Relaxed structures: Sr5Si3 on Ge(111)

The contact is strained to fit the semiconductor's face, in one or more orientations, and the learned potential PET-MAD chose the terminations. DFT then relaxed each cell, with the semiconductor's middle held.

A periodic cell with two interfaces (Ge131Si14Sr28), relaxed in r2SCAN:
173
Lattice="-8.0266 0 0 4.0133 -13.9025 0 -2.6291 5.6223 39.0616" pbc="T T T"
Ge -2.007 -10.427 1.229
Ge 2.007 -10.427 1.229
Ge -4.013 -6.951 1.229
Ge 0 -6.951 1.229
Ge -6.02 -3.476 1.229
Ge -2.007 -3.476 1.229
Ge -8.027 0 1.229
Ge -4.013 0 1.229
Ge -2.007 -12.744 2.048
Ge 2.007 -12.744 2.048
Ge -4.013 -9.268 2.048
Ge 0 -9.268 2.048
Ge -6.02 -5.793 2.048
Ge -2.007 -5.793 2.048
Ge -4.013 -2.317 2.048
Ge 0 -2.317 2.048
Ge -2.007 -12.744 4.506
Ge 2.007 -12.744 4.506
Ge -4.013 -9.268 4.506
Ge 0 -9.268 4.506
Ge -6.02 -5.793 4.506
Ge -2.007 -5.793 4.506
Ge -4.013 -2.317 4.506
Ge 0 -2.317 4.506
Ge -4.013 -11.585 5.325
Ge 0 -11.585 5.325
Ge -2.007 -8.11 5.325
Ge 2.007 -8.11 5.325
Ge -4.013 -4.634 5.325
Ge 0 -4.634 5.325
Ge -6.02 -1.159 5.325
Ge -2.007 -1.159 5.325
Ge -4.019 -11.561 7.786
Ge -0.002 -11.557 7.773
Ge -2.014 -8.079 7.805
Ge 1.965 -8.1 7.786
Ge 0.041 -4.655 7.796
Ge -3.977 -4.634 7.83
Ge -6.044 -1.212 7.788
Ge -2 -1.161 7.772
Ge -4.045 0.001 8.473
Ge -2.008 -10.395 8.572
Ge 2 -10.398 8.62
Ge -4.063 -6.968 8.632
Ge -1.929 -3.466 8.611
Ge -8.026 0.015 8.568
Ge -0.012 -6.941 8.698
Ge -5.995 -3.528 8.703
Ge -4.113 -0.006 10.87
Ge -1.973 -10.38 11.008
Ge -8.082 0.122 11.004
Ge 1.935 -10.385 11.086
Ge -4.121 -7.085 11.117
Ge -1.878 -3.416 11.068
Ge -0.121 -6.979 11.203
Ge -5.911 -3.523 11.221
Ge -2.206 -5.753 11.908
Ge -3.85 -2.276 11.913
Ge -2.192 1.185 11.853
Ge -6.05 1.26 11.902
Ge -3.988 -9.437 12.086
Ge -0.056 -9.263 12.144
Ge 0.22 -2.115 12.054
Ge -6.09 -5.989 12.253
Sr -0.442 -4.537 13.931
Sr -4.216 -0.105 13.93
Sr -8.339 0.978 14.151
Sr -3.138 -7.36 14.368
Sr -4.523 -3.923 14.434
Sr -1.455 -10.724 14.608
Ge -7.125 -1.812 14.584
Sr 2.041 -9.683 14.718
Si -6.218 -6.499 14.906
Si -3.141 1.514 16.419
Sr -1.709 -1.537 16.483
Si -2.253 -4.699 16.713
Si -3.087 -9.493 16.93
Sr -5.716 -0.586 17.063
Sr -7.103 -3.997 17.173
Sr -0.719 -7.397 17.404
Si -3.973 -3.336 17.693
Sr -4.589 -6.608 17.76
Sr -8.702 2.049 18.447
Sr -0.68 -11.084 18.965
Si -8.012 -1.286 19.058
Si -3.166 -9.026 19.251
Sr -3.18 -0.596 19.682
Si 0.835 -6.076 19.776
Sr -1.642 -3.986 19.986
Si -6.342 0.169 20.026
Sr -5.673 -3.205 20.544
Sr -5.811 -8.524 21.27
Si -2.474 2.144 21.448
Sr -1.644 -7.616 21.665
Sr -7.282 2.764 21.818
Si 0.876 -5.626 22.043
Sr -0.583 -0.608 22.052
Si -0.153 -10.404 22.413
Si -3.082 -2.593 22.406
Sr -4.803 0.218 22.862
Ge -4.322 -8.386 24.3
Sr -4.801 -4.616 24.35
Sr -0.879 -4.333 24.305
Ge -7.466 0.648 24.549
Sr 0.604 -7.747 24.719
Si -2.552 -6.872 24.68
Sr -1.954 2.745 24.735
Sr -2.297 -1.132 25.077
Sr -6.109 3.397 25.162
Ge -4.571 -2.47 26.937
Ge -4.546 -9.327 27.039
Ge -6.61 -5.813 26.988
Ge -6.823 0.864 27.001
Ge -2.589 -6.032 27.059
Ge -0.605 -2.556 27.071
Ge -0.346 -9.435 27.221
Ge -2.782 0.957 27.155
Ge -4.591 -4.748 27.934
Ge -6.612 -1.433 27.926
Ge -8.744 2.149 27.936
Ge -2.473 -8.312 27.983
Ge 1.538 -8.113 28.033
Ge -0.598 -4.813 27.994
Ge -4.736 2.116 28.006
Ge -2.623 -1.382 28.102
Ge -4.617 -4.803 30.417
Ge -6.64 -1.34 30.398
Ge -8.685 2.167 30.422
Ge -2.616 -8.302 30.453
Ge 1.433 -8.254 30.49
Ge -0.632 -4.826 30.453
Ge -2.629 -1.326 30.519
Ge -4.706 2.133 30.462
Ge -4.595 -7.101 31.283
Ge -0.613 -7.128 31.272
Ge -6.64 -3.652 31.25
Ge -2.625 -3.654 31.281
Ge -8.632 -0.163 31.258
Ge -4.661 -0.181 31.282
Ge -6.684 3.301 31.285
Ge -2.668 3.305 31.252
Ge -4.636 -7.122 33.737
Ge -0.622 -7.122 33.737
Ge -6.642 -3.646 33.737
Ge -2.629 -3.646 33.737
Ge -8.649 -0.17 33.737
Ge -4.636 -0.17 33.737
Ge -6.642 3.305 33.737
Ge -2.629 3.305 33.737
Ge -6.642 -5.963 34.556
Ge -2.629 -5.963 34.556
Ge -4.636 -2.487 34.556
Ge -0.622 -2.487 34.556
Ge -6.642 0.988 34.556
Ge -2.629 0.988 34.556
Ge -8.649 4.464 34.556
Ge -4.636 4.464 34.556
Ge -6.642 -5.963 37.014
Ge -2.629 -5.963 37.014
Ge -4.636 -2.487 37.014
Ge -0.622 -2.487 37.014
Ge -6.642 0.988 37.014
Ge -2.629 0.988 37.014
Ge -8.649 4.464 37.014
Ge -4.636 4.464 37.014
Ge -2.629 -8.28 37.833
Ge 1.384 -8.28 37.833
Ge -4.636 -4.805 37.833
Ge -0.622 -4.805 37.833
Ge -6.642 -1.329 37.833
Ge -2.629 -1.329 37.833
Ge -8.649 2.147 37.833
Ge -4.636 2.147 37.833

A periodic cell with two interfaces (Ge130Si17Sr34), relaxed in r2SCAN:
181
Lattice="-8.0266 0 0 4.0133 -13.9025 0 1.11 -6.4783 42.0222" pbc="T T T"
Ge -4.013 -13.902 1.229
Ge 0 -13.902 1.229
Ge -2.007 -10.427 1.229
Ge 2.007 -10.427 1.229
Ge -4.013 -6.951 1.229
Ge 0 -6.951 1.229
Ge -6.02 -3.476 1.229
Ge -2.007 -3.476 1.229
Ge -2.007 -12.744 2.048
Ge 2.007 -12.744 2.048
Ge -4.013 -9.268 2.048
Ge 0 -9.268 2.048
Ge -6.02 -5.793 2.048
Ge -2.007 -5.793 2.048
Ge -4.013 -2.317 2.048
Ge 0 -2.317 2.048
Ge -2.007 -12.744 4.506
Ge 2.007 -12.744 4.506
Ge -4.013 -9.268 4.506
Ge 0 -9.268 4.506
Ge -6.02 -5.793 4.506
Ge -2.007 -5.793 4.506
Ge -4.013 -2.317 4.506
Ge 0 -2.317 4.506
Ge -4.013 -11.585 5.325
Ge 0 -11.585 5.325
Ge -2.007 -8.11 5.325
Ge 2.007 -8.11 5.325
Ge -4.013 -4.634 5.325
Ge 0 -4.634 5.325
Ge -6.02 -1.159 5.325
Ge -2.007 -1.159 5.325
Ge -1.998 -15.079 7.798
Ge 1.992 -15.083 7.781
Ge -4 -11.583 7.793
Ge 0.044 -11.591 7.786
Ge -1.989 -8.094 7.776
Ge 2.011 -8.088 7.784
Ge -4.047 -4.598 7.792
Ge -0.046 -4.617 7.822
Ge -4.023 -13.922 8.547
Ge -1.965 -10.425 8.527
Ge -4.002 -6.922 8.549
Ge 0.013 -13.905 8.621
Ge 2.037 -10.389 8.631
Ge 0.009 -6.947 8.633
Ge -6.065 -3.481 8.675
Ge -2.065 -3.456 8.696
Ge -4.027 -13.965 10.992
Ge -1.923 -10.524 10.95
Ge -3.961 -6.899 10.985
Ge 0.008 -13.866 11.084
Ge 2.079 -10.428 11.121
Ge 0.036 -6.973 11.106
Ge -6.138 -3.502 11.157
Ge -2.089 -3.428 11.205
Ge -3.791 -9.216 11.774
Ge -2.094 -12.762 11.894
Ge 2.123 -12.737 12.012
Ge -0.032 -9.324 11.992
Ge -5.955 -5.889 12.035
Ge -1.976 -5.818 11.961
Ge -0.096 -2.259 12.137
Ge -4.214 -2.244 12.122
Sr -0.072 -12.887 14.147
Ge -2.899 -8.638 14.099
Sr 0.059 -4.796 14.066
Sr -3.855 -5.035 14.231
Sr -3.837 -13.734 14.429
Sr 2.507 -10.17 14.374
Ge -1.141 -15.979 14.545
Si -0.543 -9.225 14.496
Si -2.198 -10.719 15.455
Sr 1.378 -15.811 16.483
Si 1.913 -12.571 16.784
Sr -2.579 -7.696 16.866
Si -1.379 -4.764 16.909
Sr -6.712 -2.748 17.148
Sr -1.244 -13.159 17.535
Sr 0.487 -9.835 17.672
Si 3.634 -13.965 17.809
Sr -3.832 -10.864 18.329
Sr -3.836 -5.001 18.874
Si -5.15 -8.03 19.084
Si -0.392 -15.775 19.326
Sr 0.258 -5.995 19.38
Sr 2.754 -16.544 19.768
Sr 1.338 -13.18 20.069
Si -6.103 -3.294 20.306
Si -1.162 -11.139 20.463
Sr -2.673 -14.054 20.726
Sr -2.64 -8.372 21.135
Si -2.111 -5.213 21.625
Sr 1.3 -9.282 21.663
Sr -5.216 -6.013 21.969
Sr 0.228 -16.472 22.567
Si -0.377 -6.637 22.588
Si 2.813 -14.441 22.766
Sr 4.221 -17.438 22.956
Sr -3.848 -11.511 23.324
Sr 0.537 -12.585 24.113
Si -4.303 -8.455 24.055
Sr -1.102 -9.248 24.564
Sr -2.711 -5.802 24.729
Si 2.027 -9.889 25.11
Sr -3.13 -14.81 25.231
Sr 1.316 -6.666 25.181
Si -1.447 -17.599 25.337
Si -2.078 -12.048 25.772
Sr -3.422 -9.171 27.209
Sr 0.26 -15.779 27.323
Si -1.241 -6.934 27.353
Sr 3.64 -17.799 27.712
Sr -4.874 -12.383 27.67
Sr 0.915 -9.012 28.031
Sr -4.633 -5.384 28.091
Sr -0.976 -12.31 28.449
Ge 3.097 -14.711 29.868
Ge -1.032 -7.443 29.874
Ge 1.216 -17.915 30.023
Ge -3.081 -11.051 30.047
Ge -4.93 -7.728 29.995
Ge -2.726 -18.069 30.136
Ge -0.96 -14.729 30.066
Ge 1.207 -11.197 30.126
Ge -0.953 -9.9 30.815
Ge 1.103 -13.559 30.939
Ge -2.977 -13.458 30.883
Ge 1.096 -6.497 30.902
Ge -2.987 -6.388 30.907
Ge 3.249 -16.916 30.996
Ge -0.793 -16.924 31.091
Ge -4.956 -9.93 31.099
Ge -0.908 -9.937 33.324
Ge 3.147 -16.907 33.446
Ge -2.925 -13.431 33.363
Ge 1.113 -13.444 33.402
Ge -2.924 -6.461 33.383
Ge 1.094 -6.506 33.378
Ge -0.865 -16.911 33.51
Ge -4.926 -9.942 33.523
Ge -2.885 -15.73 34.241
Ge -4.914 -12.284 34.238
Ge -0.908 -12.263 34.183
Ge -2.892 -8.777 34.226
Ge 1.073 -8.792 34.246
Ge -4.932 -5.339 34.24
Ge -0.898 -5.332 34.221
Ge 1.141 -15.741 34.257
Ge -0.897 -19.222 36.697
Ge 3.117 -19.222 36.697
Ge -2.903 -15.747 36.697
Ge 1.11 -15.747 36.697
Ge -4.91 -12.271 36.697
Ge -0.897 -12.271 36.697
Ge -2.903 -8.795 36.697
Ge 1.11 -8.795 36.697
Ge -2.903 -18.064 37.517
Ge 1.11 -18.064 37.517
Ge -0.897 -14.588 37.517
Ge 3.117 -14.588 37.517
Ge -2.903 -11.113 37.517
Ge 1.11 -11.113 37.517
Ge -4.91 -7.637 37.517
Ge -0.897 -7.637 37.517
Ge -2.903 -18.064 39.974
Ge 1.11 -18.064 39.974
Ge -0.897 -14.588 39.974
Ge 3.117 -14.588 39.974
Ge -2.903 -11.113 39.974
Ge 1.11 -11.113 39.974
Ge -4.91 -7.637 39.974
Ge -0.897 -7.637 39.974
Ge -0.897 -16.905 40.793
Ge 3.117 -16.905 40.793
Ge -2.903 -13.43 40.793
Ge 1.11 -13.43 40.793
Ge -4.91 -9.954 40.793
Ge -0.897 -9.954 40.793
Ge -2.903 -6.478 40.793
Ge 1.11 -6.478 40.793
